Relaxed point defects in TaHfC (P3m1)

Each is one defect in a periodic cell, named by the atoms that it adds and removes. Nearby atoms may have rearranged, and its site needn't be the most stable one. Unless it was free, the lattice is the bulk crystal's, which may come from another functional.

Cu in place of one Hf atom (C18CuHf17Ta18), relaxed in r2SCAN:
54
Lattice="-9.529 0 0 4.7645 -8.2523 0 14.2935 -8.2523 10.2386" pbc="T T T"
Ta -4.743 -8.227 0.017
Ta -1.555 -8.242 0.016
Ta 1.603 -8.245 0.007
Ta -6.319 -5.497 0.017
Ta -3.16 -5.493 0.018
Ta 0.024 -5.501 0.047
Ta -4.738 -2.728 0.016
Ta -1.575 -2.731 0.047
Ta 1.622 -2.732 0.053
Hf -0.016 -9.178 2.574
Hf 3.159 -9.151 2.582
Hf 6.341 -9.15 2.59
Hf -1.624 -6.439 2.589
Hf 1.595 -6.442 2.582
Cu 4.76 -6.421 2.641
Hf -3.212 -3.687 2.589
Hf -0.015 -3.676 2.597
Hf 3.186 -3.687 2.59
C 1.578 -10.097 3.922
C 4.749 -10.07 3.925
C 7.92 -10.098 3.924
C -0.015 -7.338 3.921
C -1.624 -4.605 3.925
C 1.594 -4.605 3.925
C 3.134 -7.359 3.961
C 6.364 -7.359 3.966
C 4.75 -4.563 3.966
Ta 1.559 -8.269 5.146
Ta 4.746 -8.227 5.108
Ta 3.188 -5.529 5.108
Ta 6.308 -5.527 5.111
Ta 3.172 -11.019 5.154
Ta 6.323 -11.02 5.158
Ta 9.513 -10.999 5.15
Ta 7.936 -8.267 5.15
Ta -0.016 -5.497 5.154
Hf 4.789 -11.906 7.73
Hf 7.959 -11.907 7.706
Hf 11.147 -11.909 7.703
Hf 3.208 -9.16 7.701
Hf 6.374 -9.161 7.706
Hf 9.553 -9.156 7.696
Hf 1.612 -6.397 7.701
Hf 4.79 -6.404 7.706
Hf 7.966 -6.399 7.703
C 11.142 -10.074 9.045
C 9.553 -7.321 9.045
C 6.383 -12.827 9.086
C 9.552 -12.812 9.058
C 12.721 -12.828 9.084
C 4.789 -10.065 9.086
C 7.965 -10.073 9.05
C 3.19 -7.328 9.056
C 6.387 -7.328 9.058

Cu in place of one Ta atom (C18CuHf18Ta17), relaxed in r2SCAN:
54
Lattice="-9.529 0 0 4.7645 -8.2523 0 14.2935 -8.2523 10.2386" pbc="T T T"
Ta -1.624 -8.237 0
Ta 1.534 -8.228 0.02
Ta -3.181 -5.54 0
Ta -0.042 -5.526 0.022
Ta 3.092 -5.532 0.017
Ta -4.812 -2.778 0.026
Ta -1.595 -2.81 0.02
Ta 1.519 -2.809 0.017
Hf 6.417 -9.156 2.603
Hf 0.054 -9.14 2.592
Hf 3.22 -9.144 2.605
Hf -1.532 -6.387 2.573
Hf 1.627 -6.38 2.595
Hf 4.808 -6.37 2.603
Hf 0.053 -3.654 2.595
Hf -3.124 -3.636 2.592
Hf 3.221 -3.642 2.598
C 1.649 -10.051 3.931
C 4.82 -10.054 3.936
C 7.993 -10.052 3.929
C 0.054 -7.306 3.937
C 3.232 -7.304 3.936
C 6.407 -7.304 3.929
C -1.536 -4.553 3.937
C 1.643 -4.553 3.949
C 4.82 -4.557 3.929
Ta 9.587 -10.97 5.144
Ta 8.003 -8.217 5.142
Ta 6.415 -5.465 5.142
Ta 3.236 -10.969 5.156
Ta 6.416 -10.968 5.16
Ta 1.648 -8.218 5.157
Ta 4.831 -8.214 5.154
Ta 0.055 -5.47 5.16
Ta 3.238 -5.464 5.16
Hf 4.717 -11.958 7.672
Hf 7.905 -11.941 7.699
Hf 11.049 -11.937 7.697
Hf 6.276 -9.193 7.747
Hf 9.48 -9.219 7.697
Hf 4.705 -6.473 7.747
Hf 1.532 -6.441 7.672
Hf 7.899 -6.443 7.661
Hf 3.144 -9.188 7.762
C 12.664 -12.868 9.048
C 15.83 -12.867 9.048
C 9.482 -7.356 9.048
C 9.487 -12.889 9.073
C 14.248 -10.155 9.071
C 7.875 -10.097 9.073
C 11.092 -10.1 9.081
C 6.344 -7.34 9.058
C 12.623 -7.34 9.071
Cu 14.27 -8.265 10.218

Cu in place of one C atom (C17CuHf18Ta18), relaxed in r2SCAN:
54
Lattice="-9.529 0 0 4.7645 -8.2523 0 14.2935 -8.2523 10.2386" pbc="T T T"
Ta -1.591 -8.251 0.03
Ta 4.767 -8.251 0.03
Ta 1.588 -8.228 0.046
Ta -3.176 -5.505 0.03
Ta 0.017 -5.492 0.005
Ta 3.16 -5.492 0.005
Ta -4.786 -2.763 0.046
Ta -1.567 -2.763 0.046
Ta 1.588 -2.77 0.005
Hf 6.353 -9.262 2.484
Hf -1.508 -6.372 2.484
Hf 4.684 -6.372 2.484
Hf 0.006 -9.173 2.593
Hf 3.17 -9.173 2.593
Hf 1.588 -6.425 2.562
Hf -3.176 -3.661 2.593
Hf -0.005 -3.665 2.562
Hf 3.182 -3.665 2.562
C 1.588 -10.086 3.934
C 4.765 -10.102 3.932
C 7.94 -10.102 3.932
C 0.013 -7.327 3.932
C 3.163 -7.327 3.932
C -1.574 -4.578 3.932
C 1.588 -4.585 3.902
C 4.751 -4.578 3.932
Cu 6.353 -7.335 4.211
Ta 3.158 -10.993 5.147
Ta 6.353 -11.014 5.084
Ta 9.547 -10.993 5.147
Ta 1.588 -8.273 5.147
Ta 0.01 -5.496 5.084
Ta 3.167 -5.496 5.084
Ta 4.528 -8.389 5.253
Ta 8.177 -8.389 5.253
Ta 6.353 -5.229 5.253
Hf 4.746 -11.91 7.668
Hf 7.959 -11.91 7.668
Hf 11.117 -11.897 7.741
Hf 3.156 -9.181 7.741
Hf 6.353 -9.167 7.712
Hf 9.549 -9.181 7.741
Hf 1.588 -6.439 7.668
Hf 4.767 -6.42 7.712
Hf 7.939 -6.42 7.712
C 6.353 -12.837 8.993
C 6.353 -7.335 9.041
C 9.527 -12.842 9.051
C 12.708 -12.842 9.051
C 4.77 -10.085 9.051
C 7.935 -10.085 9.051
C 11.117 -10.086 9.126
C 3.18 -7.331 9.051
C 9.525 -7.331 9.051
